Relaxed structures: P63cm GdInO3(10-10) on Pa-3 ZnSe2(100)

1 cell of GdInO3(10-10) on 2 of ZnSe2(100), with [1-210] along [010]; the film is strained by +2.1% and −0.7% in the plane and −0.4% along its normal. The learned potential PET-MAD placed the film on the substrate, for up to three pairs of terminations. DFT then relaxed up to 6 Å on each side of the interface, with the rest of the substrate held and the rest of the film rigid, and the same atoms of each slab alone.

The strained slab of P63cm GdInO3(10-10) alone (24 Gd, 24 In and 72 O atoms), relaxed in r2SCAN+rVV10:
120
Lattice="6.2798 0 0 0 12.5597 0 0 0 33.6" pbc="T T F"
O 1.835 1.175 6.755
O 3.801 3.67 6.801
O 5.394 7.455 6.755
O 3.428 9.949 6.801
In 1.767 3.202 6.948
In 5.463 9.482 6.948
O 1.487 5.232 6.967
Gd 3.68 6.01 6.993
O 5.742 11.512 6.966
Gd 3.549 12.289 6.993
Gd 0.468 0.298 8.558
O 4.487 1.017 8.586
O 0.492 2.76 8.644
In 4.711 3.152 8.585
Gd 0.481 6.578 8.558
O 2.742 7.297 8.586
O 0.457 9.04 8.644
In 2.518 9.432 8.585
O 4.863 5.315 8.696
O 2.366 11.595 8.696
O 1.441 5.283 10.281
O 5.788 11.563 10.281
In 1.537 3.159 10.449
O 3.647 3.482 10.416
In 5.692 9.438 10.45
O 3.581 9.761 10.416
Gd 3.614 6.106 10.476
Gd 3.615 12.386 10.475
O 1.607 1.064 10.601
O 5.622 7.344 10.602
O 4.748 1.041 12.1
O 2.481 7.321 12.1
In 4.661 3.161 12.253
O 0.478 3.506 12.253
Gd 0.474 6.105 12.253
In 2.568 9.441 12.253
O 0.471 9.787 12.253
Gd 0.474 12.385 12.253
O 4.574 5.304 12.401
O 2.653 11.584 12.399
Gd 3.614 0.276 14.071
O 1.344 1.042 14.071
O 3.616 2.762 14.071
In 1.522 3.163 14.071
O 1.689 5.306 14.072
Gd 3.613 6.555 14.072
O 5.884 7.321 14.072
O 3.61 9.04 14.072
In 5.706 9.441 14.071
O 5.538 11.585 14.071
O 4.574 5.304 15.743
O 2.653 11.584 15.742
In 4.661 3.162 15.889
O 0.477 3.506 15.89
Gd 0.474 6.105 15.891
In 2.567 9.442 15.89
O 0.471 9.786 15.89
Gd 0.474 12.385 15.89
O 4.748 1.041 16.043
O 2.48 7.32 16.045
O 1.608 1.041 17.556
O 5.62 7.321 17.556
In 1.521 3.161 17.709
O 3.618 3.506 17.709
Gd 3.614 6.105 17.709
In 5.708 9.441 17.709
O 3.611 9.787 17.709
Gd 3.614 12.385 17.709
O 1.435 5.304 17.857
O 5.793 11.584 17.855
Gd 0.474 0.276 19.527
O 4.484 1.042 19.527
O 0.477 2.762 19.527
In 4.662 3.163 19.527
O 4.829 5.306 19.528
Gd 0.473 6.555 19.528
O 2.744 7.321 19.528
O 0.47 9.04 19.529
In 2.566 9.441 19.527
O 2.399 11.585 19.527
O 1.435 5.304 21.199
O 5.793 11.584 21.198
In 1.521 3.162 21.346
O 3.617 3.506 21.347
Gd 3.614 6.105 21.347
In 5.707 9.442 21.347
O 3.611 9.786 21.346
Gd 3.614 12.385 21.346
O 1.608 1.041 21.499
O 5.62 7.32 21.501
O 4.741 1.05 22.97
O 2.489 7.329 22.971
In 4.682 3.153 23.128
Gd 0.475 6.116 23.087
In 2.546 9.433 23.127
Gd 0.472 12.398 23.087
O 0.5 3.467 23.169
O 0.449 9.748 23.169
O 4.595 5.291 23.285
O 2.633 11.571 23.283
O 1.731 5.321 24.841
O 5.499 11.602 24.842
O 3.635 2.741 24.925
O 3.593 9.023 24.926
Gd 3.605 0.277 24.991
O 1.366 1.009 24.966
In 1.584 3.147 24.981
Gd 3.623 6.557 24.992
O 5.863 7.289 24.965
In 5.644 9.427 24.981
Gd 0.541 5.998 26.512
Gd 0.408 12.28 26.513
In 4.942 3.19 26.595
O 4.649 5.222 26.567
In 2.289 9.47 26.596
O 2.583 11.503 26.568
O 5.012 1.158 26.786
O 0.694 3.686 26.767
O 2.215 7.439 26.783
O 0.259 9.966 26.764
